Relaxed surfaces of TiTeS (P3m1)

Miller indices refer to the conventional cell with roughly a = 3.6 Å, c = 6.5 Å. A slab's termination, or an adsorbate's site, needn't be the most stable one. Unless it was free, the lattice is the bulk crystal's, which may come from another functional.

A (0001) slab (2 S, 2 Te and 2 Ti atoms), relaxed in r2SCAN+rVV10 with the first 3 atoms held:
6
Lattice="3.5862 0 0 -1.7931 3.1057 0 0 0 24.0989" pbc="T T F"
Te 0 2.07 10.439
S 1.793 1.035 13.66
Ti 0 0 14.882
S 1.793 1.035 7.353
Ti 0 0 8.565
Te 0 2.07 16.749
